Relaxed structures from a DFT study of the etch step HCl(g) → Cl (held as an anion, near the surface but with no covalent bond to it) + H (on 1 OH) (HCl splitting its H-Cl bond, starting over Al and O) on amorphous Al2O3 with 7.2 OH per nm²

They can include metastable forms and reference structures, such as a clean host or a free molecule. Learned potentials proposed many of the starting structures, and made any amorphous part.

A slab (Al36ClH15O61), relaxed in r2SCAN+rVV10 with the first 52 atoms held:
113
Lattice="10.3634 0 0 -0.0736 10.699 0 0 0 25" pbc="T T F"
H 0.559 4.656 6
H 9.607 0.713 6.199
H 5.632 10.403 6.731
O 0.467 5.129 6.829
O 9.748 10.666 6.761
H 9.216 6.821 7.071
O 5.081 10.394 7.52
H 5.85 3.325 7.611
H 1.074 0.032 7.696
O 8.667 6.339 7.703
O 9.895 2.857 7.856
O 7.309 9.059 7.923
O 7.394 1.112 8.008
O 5.21 2.731 8.013
O 2.407 3.369 8.13
Al 9.449 4.684 8.081
Al 1.776 5.05 8.104
O 2.843 6.349 8.106
Al 8.641 10.293 8.097
O 1.708 0.529 8.281
Al 1.059 2.227 8.485
Al 5.694 1.061 8.626
O 7.882 4.029 8.639
O 9.609 8.793 8.656
Al 8.473 2.212 8.85
Al 5.698 9.097 8.78
Al 8.071 7.672 8.858
O 3.776 9.044 9.201
Al 3.864 3.176 9.336
O 0.419 4.942 9.326
O 9.387 0.712 9.424
Al 3.141 7.388 9.432
O 4.031 1.361 9.509
O 6.329 7.542 9.528
Al 2.936 10.63 9.5
O 5.972 10.427 9.972
Al 6.879 4.149 10.114
O 0.801 2.328 10.245
O 5.134 4.168 10.174
Al 10.305 8.272 10.16
O 1.593 7.613 10.329
O 9.011 7.104 10.36
O 7.605 2.534 10.503
O 2.728 4.054 10.619
Al 0.226 0.58 10.739
O 4.096 6.629 10.674
Al 0.954 4.024 10.781
O 1.936 10.629 10.955
O 7.274 5.504 11.122
Al 5.875 6.843 11.183
O 9.971 9.604 11.252
Al 4.009 4.947 11.604
Al 5.89 10.127 11.644
Al 8.892 5.93 11.695
O 10.048 4.541 11.948
Al 8.022 1.818 12.088
Al 1.994 7.264 12.081
O 9.749 1.329 12.212
O 6.371 8.449 12.192
O 4.391 10.53 12.507
O 6.898 0.555 12.573
O 2.476 5.647 12.572
O 5.236 5.974 12.622
O 0.264 7.418 12.647
Al 2.553 10.394 12.689
O 4.518 3.564 12.766
Al 10.095 9.124 12.896
O 2.73 8.533 13.062
O 7.646 3.128 13.185
O 2.31 1.422 13.324
O 8.607 5.921 13.509
O 0.877 10.223 13.534
Al 0.4 1.203 13.716
Al 3.493 2.586 13.829
Al 6.015 3.324 13.779
Al 9.661 4.341 13.802
Al 7.061 8.5 13.869
O 8.814 8.598 13.954
Al 5.337 0.224 14.057
O 0.299 2.91 14.344
Al 2.261 5.353 14.322
Al 5.125 6.139 14.328
Al 9.958 7.03 14.416
O 5.072 1.907 14.495
O 0.534 5.504 14.514
H 1.247 3.249 14.662
O 2.615 3.733 14.789
O 6.502 7.133 14.809
O 6.625 9.986 14.783
O 9.4 0.915 14.928
O 6.043 4.707 14.911
O 3.49 6.568 14.874
Al 2.837 8.33 14.938
O 3.889 9.977 14.915
Al 7.633 5.611 15.083
O 0.966 8.032 15.152
O 8.657 4.137 15.356
Al 8.049 10.643 15.659
Al 9.179 2.504 15.877
H 3.872 10.061 15.886
O 8.871 6.728 15.954
H 0.813 8.365 16.046
H 8.588 7.595 16.334
O 7.612 1.543 16.375
O 2.977 8.623 16.685
O 8.501 9.374 16.76
H 7.03 1.745 17.107
H 10.048 6.089 17.069
O 10.137 2.464 17.29
H 2.805 7.916 17.306
H 0.22 3.249 17.611
H 8.955 9.601 17.574
Cl 0.667 5.83 17.917

A slab (Al36ClH15O61), relaxed in r2SCAN+rVV10 with the first 52 atoms held:
113
Lattice="10.3634 0 0 -0.0736 10.699 0 0 0 25" pbc="T T F"
H 0.559 4.656 6
H 9.607 0.713 6.199
H 5.632 10.403 6.731
O 0.467 5.129 6.829
O 9.748 10.666 6.761
H 9.216 6.821 7.071
O 5.081 10.394 7.52
H 5.85 3.325 7.611
H 1.074 0.032 7.696
O 8.667 6.339 7.703
O 9.895 2.857 7.856
O 7.309 9.059 7.923
O 7.394 1.112 8.008
O 5.21 2.731 8.013
O 2.407 3.369 8.13
Al 9.449 4.684 8.081
Al 1.776 5.05 8.104
O 2.843 6.349 8.106
Al 8.641 10.293 8.097
O 1.708 0.529 8.281
Al 1.059 2.227 8.485
Al 5.694 1.061 8.626
O 7.882 4.029 8.639
O 9.609 8.793 8.656
Al 8.473 2.212 8.85
Al 5.698 9.097 8.78
Al 8.071 7.672 8.858
O 3.776 9.044 9.201
Al 3.864 3.176 9.336
O 0.419 4.942 9.326
O 9.387 0.712 9.424
Al 3.141 7.388 9.432
O 4.031 1.361 9.509
O 6.329 7.542 9.528
Al 2.936 10.63 9.5
O 5.972 10.427 9.972
Al 6.879 4.149 10.114
O 0.801 2.328 10.245
O 5.134 4.168 10.174
Al 10.305 8.272 10.16
O 1.593 7.613 10.329
O 9.011 7.104 10.36
O 7.605 2.534 10.503
O 2.728 4.054 10.619
Al 0.226 0.58 10.739
O 4.096 6.629 10.674
Al 0.954 4.024 10.781
O 1.936 10.629 10.955
O 7.274 5.504 11.122
Al 5.875 6.843 11.183
O 9.971 9.604 11.252
Al 4.009 4.947 11.604
Al 5.889 10.129 11.645
Al 8.893 5.933 11.699
O 10.053 4.544 11.954
Al 8.022 1.819 12.088
Al 1.988 7.267 12.081
O 9.748 1.329 12.209
O 6.368 8.45 12.189
O 4.389 10.531 12.507
O 6.894 0.561 12.572
O 2.462 5.646 12.566
O 5.232 5.971 12.62
O 0.261 7.413 12.66
Al 2.55 10.395 12.69
O 4.523 3.565 12.765
Al 10.093 9.122 12.896
O 2.726 8.534 13.062
O 7.658 3.133 13.187
O 2.308 1.423 13.322
O 8.607 5.914 13.512
O 0.873 10.224 13.536
Al 0.393 1.203 13.716
Al 3.495 2.585 13.823
Al 6.021 3.327 13.782
Al 9.636 4.33 13.801
Al 7.054 8.501 13.87
O 8.806 8.607 13.947
Al 5.329 0.225 14.059
O 0.295 2.911 14.337
Al 2.265 5.353 14.309
Al 5.125 6.136 14.326
Al 9.937 7.04 14.438
O 5.073 1.909 14.493
H 1.246 3.248 14.645
O 0.531 5.499 14.564
O 2.612 3.733 14.777
O 6.487 7.139 14.805
O 6.614 9.986 14.781
O 9.383 0.919 14.917
O 6.047 4.709 14.913
O 3.487 6.566 14.864
Al 2.835 8.329 14.936
O 3.875 9.985 14.916
Al 7.635 5.624 15.103
O 0.965 8.031 15.16
O 8.655 4.132 15.365
Al 8.036 10.647 15.656
Al 9.16 2.496 15.881
O 8.852 6.738 15.932
H 3.865 10.06 15.887
H 0.821 8.339 16.064
O 7.588 1.55 16.36
H 8.58 7.581 16.353
H 0.596 5.447 16.48
O 2.99 8.605 16.685
O 8.488 9.401 16.777
H 7.015 1.745 17.102
O 10.115 2.404 17.293
H 2.877 7.869 17.287
H 0.257 3.139 17.638
H 8.98 9.641 17.564
Cl 1.161 5.515 17.66

A slab (Al36ClH15O61), relaxed in r2SCAN+rVV10 with the first 52 atoms held:
113
Lattice="10.3634 0 0 -0.0736 10.699 0 0 0 25" pbc="T T F"
H 0.559 4.656 6
H 9.607 0.713 6.199
H 5.632 10.403 6.731
O 0.467 5.129 6.829
O 9.748 10.666 6.761
H 9.216 6.821 7.071
O 5.081 10.394 7.52
H 5.85 3.325 7.611
H 1.074 0.032 7.696
O 8.667 6.339 7.703
O 9.895 2.857 7.856
O 7.309 9.059 7.923
O 7.394 1.112 8.008
O 5.21 2.731 8.013
O 2.407 3.369 8.13
Al 9.449 4.684 8.081
Al 1.776 5.05 8.104
O 2.843 6.349 8.106
Al 8.641 10.293 8.097
O 1.708 0.529 8.281
Al 1.059 2.227 8.485
Al 5.694 1.061 8.626
O 7.882 4.029 8.639
O 9.609 8.793 8.656
Al 8.473 2.212 8.85
Al 5.698 9.097 8.78
Al 8.071 7.672 8.858
O 3.776 9.044 9.201
Al 3.864 3.176 9.336
O 0.419 4.942 9.326
O 9.387 0.712 9.424
Al 3.141 7.388 9.432
O 4.031 1.361 9.509
O 6.329 7.542 9.528
Al 2.936 10.63 9.5
O 5.972 10.427 9.972
Al 6.879 4.149 10.114
O 0.801 2.328 10.245
O 5.134 4.168 10.174
Al 10.305 8.272 10.16
O 1.593 7.613 10.329
O 9.011 7.104 10.36
O 7.605 2.534 10.503
O 2.728 4.054 10.619
Al 0.226 0.58 10.739
O 4.096 6.629 10.674
Al 0.954 4.024 10.781
O 1.936 10.629 10.955
O 7.274 5.504 11.122
Al 5.875 6.843 11.183
O 9.971 9.604 11.252
Al 4.009 4.947 11.604
Al 5.889 10.127 11.643
Al 8.89 5.935 11.704
O 10.051 4.546 11.952
Al 8.021 1.816 12.087
Al 1.985 7.264 12.082
O 9.749 1.328 12.212
O 6.37 8.449 12.189
O 4.391 10.533 12.505
O 6.902 0.549 12.574
O 2.476 5.648 12.57
O 5.238 5.976 12.621
O 0.262 7.419 12.663
Al 2.552 10.394 12.69
O 4.518 3.572 12.772
Al 10.091 9.123 12.897
O 2.731 8.531 13.059
O 7.643 3.124 13.181
O 2.31 1.424 13.325
O 8.599 5.922 13.517
O 0.878 10.22 13.533
Al 0.398 1.199 13.715
Al 3.493 2.589 13.831
Al 6.019 3.33 13.781
Al 9.661 4.348 13.807
Al 7.062 8.513 13.861
O 8.809 8.615 13.956
Al 5.329 0.229 14.058
O 0.3 2.908 14.341
Al 2.26 5.353 14.315
Al 5.124 6.131 14.322
O 5.073 1.912 14.496
O 0.538 5.501 14.528
Al 9.956 7.032 14.457
H 1.242 3.246 14.657
O 2.621 3.737 14.795
O 6.468 7.168 14.826
O 6.611 9.989 14.788
O 9.396 0.912 14.925
O 6.056 4.718 14.908
O 3.493 6.566 14.875
Al 2.834 8.326 14.928
O 3.87 9.987 14.907
Al 7.649 5.61 15.117
O 0.98 8.032 15.174
O 8.657 4.123 15.352
Al 8.04 10.647 15.659
Al 9.178 2.5 15.873
O 8.855 6.739 15.938
H 3.835 10.047 15.881
H 0.904 8.222 16.12
O 7.614 1.552 16.375
H 8.587 7.583 16.359
H 6.108 7.494 16.68
O 2.951 8.594 16.693
O 8.445 9.385 16.779
H 7.028 1.76 17.103
O 10.145 2.446 17.285
H 3.36 7.936 17.255
H 0.301 3.195 17.572
H 8.906 9.6 17.592
Cl 5.878 7.016 17.87

A slab (Al36ClH15O61), relaxed in r2SCAN+rVV10 with the first 52 atoms held:
113
Lattice="10.3634 0 0 -0.0736 10.699 0 0 0 25" pbc="T T F"
H 0.559 4.656 6
H 9.607 0.713 6.199
H 5.632 10.403 6.731
O 0.467 5.129 6.829
O 9.748 10.666 6.761
H 9.216 6.821 7.071
O 5.081 10.394 7.52
H 5.85 3.325 7.611
H 1.074 0.032 7.696
O 8.667 6.339 7.703
O 9.895 2.857 7.856
O 7.309 9.059 7.923
O 7.394 1.112 8.008
O 5.21 2.731 8.013
O 2.407 3.369 8.13
Al 9.449 4.684 8.081
Al 1.776 5.05 8.104
O 2.843 6.349 8.106
Al 8.641 10.293 8.097
O 1.708 0.529 8.281
Al 1.059 2.227 8.485
Al 5.694 1.061 8.626
O 7.882 4.029 8.639
O 9.609 8.793 8.656
Al 8.473 2.212 8.85
Al 5.698 9.097 8.78
Al 8.071 7.672 8.858
O 3.776 9.044 9.201
Al 3.864 3.176 9.336
O 0.419 4.942 9.326
O 9.387 0.712 9.424
Al 3.141 7.388 9.432
O 4.031 1.361 9.509
O 6.329 7.542 9.528
Al 2.936 10.63 9.5
O 5.972 10.427 9.972
Al 6.879 4.149 10.114
O 0.801 2.328 10.245
O 5.134 4.168 10.174
Al 10.305 8.272 10.16
O 1.593 7.613 10.329
O 9.011 7.104 10.36
O 7.605 2.534 10.503
O 2.728 4.054 10.619
Al 0.226 0.58 10.739
O 4.096 6.629 10.674
Al 0.954 4.024 10.781
O 1.936 10.629 10.955
O 7.274 5.504 11.122
Al 5.875 6.843 11.183
O 9.971 9.604 11.252
Al 4.009 4.947 11.604
Al 8.89 5.949 11.701
Al 5.92 10.151 11.657
O 10.009 4.509 11.914
Al 8.068 1.842 12.09
Al 1.975 7.248 12.074
O 9.773 1.323 12.219
O 6.376 8.449 12.188
O 4.404 10.526 12.519
O 6.915 0.622 12.555
O 2.437 5.622 12.554
O 5.223 5.971 12.616
O 0.245 7.406 12.643
Al 2.564 10.361 12.681
O 4.555 3.551 12.771
Al 10.08 9.103 12.9
O 2.746 8.499 13.047
O 2.31 1.406 13.328
O 7.805 3.135 13.322
O 8.583 5.933 13.479
O 0.902 10.181 13.509
Al 0.44 1.161 13.701
Al 9.478 4.325 13.729
Al 3.498 2.582 13.824
Al 6.058 3.315 13.796
Al 7.029 8.431 13.876
O 8.782 8.65 13.979
Al 5.282 0.197 14.1
Al 2.185 5.313 14.297
Al 5.101 6.088 14.321
O 0.162 2.874 14.364
Al 9.885 6.958 14.406
O 5.085 1.9 14.506
O 0.451 5.413 14.509
H 1.108 3.24 14.659
O 2.537 3.689 14.745
O 6.589 9.958 14.741
O 6.046 4.678 14.905
O 3.447 6.499 14.854
O 6.391 7.152 14.879
Al 2.811 8.264 14.913
O 3.825 9.973 14.921
O 9.502 0.759 14.954
O 0.955 7.954 15.129
O 8.682 4.176 15.593
Al 8.076 10.507 15.581
Al 7.367 5.726 15.68
Al 9.244 2.337 15.832
O 8.879 6.758 15.933
H 3.798 9.98 15.899
H 0.84 8.159 16.068
H 9.354 4.563 16.188
O 7.658 1.474 16.262
H 8.697 7.61 16.397
O 2.955 8.538 16.672
O 8.495 9.327 16.784
H 6.967 1.779 16.853
O 10.182 2.704 17.207
H 3.252 7.825 17.237
Cl 6.694 5.63 17.734
H 8.158 9.372 17.68
H 0.267 2.107 17.798

A slab (Al36ClH15O61), relaxed in r2SCAN+rVV10 with the first 52 atoms held:
113
Lattice="10.3634 0 0 -0.0736 10.699 0 0 0 25" pbc="T T F"
H 0.559 4.656 6
H 9.607 0.713 6.199
H 5.632 10.403 6.731
O 0.467 5.129 6.829
O 9.748 10.666 6.761
H 9.216 6.821 7.071
O 5.081 10.394 7.52
H 5.85 3.325 7.611
H 1.074 0.032 7.696
O 8.667 6.339 7.703
O 9.895 2.857 7.856
O 7.309 9.059 7.923
O 7.394 1.112 8.008
O 5.21 2.731 8.013
O 2.407 3.369 8.13
Al 9.449 4.684 8.081
Al 1.776 5.05 8.104
O 2.843 6.349 8.106
Al 8.641 10.293 8.097
O 1.708 0.529 8.281
Al 1.059 2.227 8.485
Al 5.694 1.061 8.626
O 7.882 4.029 8.639
O 9.609 8.793 8.656
Al 8.473 2.212 8.85
Al 5.698 9.097 8.78
Al 8.071 7.672 8.858
O 3.776 9.044 9.201
Al 3.864 3.176 9.336
O 0.419 4.942 9.326
O 9.387 0.712 9.424
Al 3.141 7.388 9.432
O 4.031 1.361 9.509
O 6.329 7.542 9.528
Al 2.936 10.63 9.5
O 5.972 10.427 9.972
Al 6.879 4.149 10.114
O 0.801 2.328 10.245
O 5.134 4.168 10.174
Al 10.305 8.272 10.16
O 1.593 7.613 10.329
O 9.011 7.104 10.36
O 7.605 2.534 10.503
O 2.728 4.054 10.619
Al 0.226 0.58 10.739
O 4.096 6.629 10.674
Al 0.954 4.024 10.781
O 1.936 10.629 10.955
O 7.274 5.504 11.122
Al 5.875 6.843 11.183
O 9.971 9.604 11.252
Al 4.009 4.947 11.604
Al 8.889 5.948 11.701
Al 5.921 10.151 11.658
O 10.009 4.509 11.914
Al 8.069 1.842 12.09
Al 1.975 7.248 12.074
O 9.774 1.324 12.219
O 6.374 8.449 12.188
O 4.404 10.525 12.521
O 6.917 0.621 12.554
O 2.437 5.622 12.553
O 5.223 5.971 12.617
O 0.245 7.406 12.643
Al 2.563 10.361 12.681
O 4.556 3.551 12.771
Al 10.08 9.103 12.9
O 2.747 8.499 13.047
O 2.309 1.406 13.326
O 7.805 3.134 13.322
O 8.582 5.932 13.48
O 0.902 10.181 13.509
Al 0.44 1.161 13.7
Al 9.479 4.324 13.73
Al 3.497 2.582 13.823
Al 6.058 3.314 13.796
Al 7.029 8.431 13.876
O 8.781 8.65 13.979
Al 5.278 0.195 14.102
Al 2.185 5.313 14.295
Al 5.101 6.088 14.321
O 0.162 2.873 14.367
Al 9.885 6.958 14.406
O 5.084 1.899 14.506
O 0.451 5.413 14.509
H 1.11 3.239 14.661
O 2.535 3.688 14.744
O 6.586 9.956 14.741
O 9.498 0.758 14.949
O 6.046 4.677 14.905
O 3.445 6.499 14.854
O 6.391 7.152 14.879
Al 2.809 8.265 14.913
O 3.82 9.974 14.922
O 0.953 7.954 15.129
O 8.683 4.175 15.594
Al 8.073 10.507 15.578
Al 7.367 5.726 15.68
Al 9.244 2.334 15.83
O 8.879 6.758 15.933
H 3.793 9.984 15.899
H 0.835 8.17 16.064
H 9.354 4.564 16.19
O 7.657 1.474 16.26
H 8.696 7.609 16.397
O 2.958 8.54 16.671
H 6.962 1.782 16.845
O 8.493 9.33 16.784
O 10.19 2.689 17.203
H 3.225 7.822 17.245
Cl 6.693 5.635 17.734
H 8.144 9.37 17.675
H 0.215 2.079 17.824

A slab (Al36ClH15O61), relaxed in r2SCAN+rVV10 with the first 52 atoms held:
113
Lattice="10.3634 0 0 -0.0736 10.699 0 0 0 25" pbc="T T F"
H 0.559 4.656 6
H 9.607 0.713 6.199
H 5.632 10.403 6.731
O 0.467 5.129 6.829
O 9.748 10.666 6.761
H 9.216 6.821 7.071
O 5.081 10.394 7.52
H 5.85 3.325 7.611
H 1.074 0.032 7.696
O 8.667 6.339 7.703
O 9.895 2.857 7.856
O 7.309 9.059 7.923
O 7.394 1.112 8.008
O 5.21 2.731 8.013
O 2.407 3.369 8.13
Al 9.449 4.684 8.081
Al 1.776 5.05 8.104
O 2.843 6.349 8.106
Al 8.641 10.293 8.097
O 1.708 0.529 8.281
Al 1.059 2.227 8.485
Al 5.694 1.061 8.626
O 7.882 4.029 8.639
O 9.609 8.793 8.656
Al 8.473 2.212 8.85
Al 5.698 9.097 8.78
Al 8.071 7.672 8.858
O 3.776 9.044 9.201
Al 3.864 3.176 9.336
O 0.419 4.942 9.326
O 9.387 0.712 9.424
Al 3.141 7.388 9.432
O 4.031 1.361 9.509
O 6.329 7.542 9.528
Al 2.936 10.63 9.5
O 5.972 10.427 9.972
Al 6.879 4.149 10.114
O 0.801 2.328 10.245
O 5.134 4.168 10.174
Al 10.305 8.272 10.16
O 1.593 7.613 10.329
O 9.011 7.104 10.36
O 7.605 2.534 10.503
O 2.728 4.054 10.619
Al 0.226 0.58 10.739
O 4.096 6.629 10.674
Al 0.954 4.024 10.781
O 1.936 10.629 10.955
O 7.274 5.504 11.122
Al 5.875 6.843 11.183
O 9.971 9.604 11.252
Al 4.009 4.947 11.604
Al 8.89 5.948 11.702
Al 5.919 10.15 11.657
O 10.01 4.508 11.916
Al 8.068 1.841 12.091
Al 1.974 7.249 12.074
O 9.775 1.327 12.217
O 6.374 8.45 12.19
O 4.404 10.526 12.518
O 6.913 0.621 12.557
O 2.436 5.623 12.553
O 5.224 5.97 12.616
O 0.244 7.407 12.644
Al 2.564 10.361 12.683
O 4.552 3.552 12.772
Al 10.079 9.105 12.901
O 2.746 8.499 13.047
O 2.309 1.408 13.322
O 7.802 3.136 13.318
O 8.582 5.932 13.479
O 0.902 10.182 13.509
Al 0.44 1.163 13.7
Al 9.48 4.323 13.731
Al 3.496 2.581 13.824
Al 6.057 3.318 13.792
Al 7.028 8.434 13.878
O 8.78 8.649 13.979
Al 5.283 0.198 14.097
Al 2.182 5.315 14.295
Al 5.1 6.089 14.32
O 0.167 2.872 14.38
Al 9.884 6.96 14.407
O 5.088 1.902 14.506
O 0.45 5.414 14.509
H 1.131 3.239 14.666
O 2.526 3.686 14.738
O 6.587 9.96 14.748
O 9.484 0.759 14.931
O 6.042 4.678 14.904
O 3.446 6.498 14.852
O 6.39 7.153 14.878
Al 2.811 8.265 14.912
O 3.817 9.982 14.914
O 0.955 7.956 15.13
O 8.675 4.176 15.584
Al 8.077 10.505 15.583
Al 7.368 5.723 15.672
Al 9.262 2.331 15.826
O 8.877 6.757 15.932
H 3.783 9.997 15.891
H 0.84 8.165 16.068
H 9.348 4.558 16.183
O 7.688 1.466 16.307
H 8.688 7.609 16.393
O 2.966 8.536 16.669
H 6.957 1.79 16.835
O 8.502 9.319 16.777
O 10.294 2.655 17.146
H 3.296 7.831 17.226
Cl 6.694 5.619 17.73
H 8.206 9.384 17.685
H 10.231 2.295 18.026
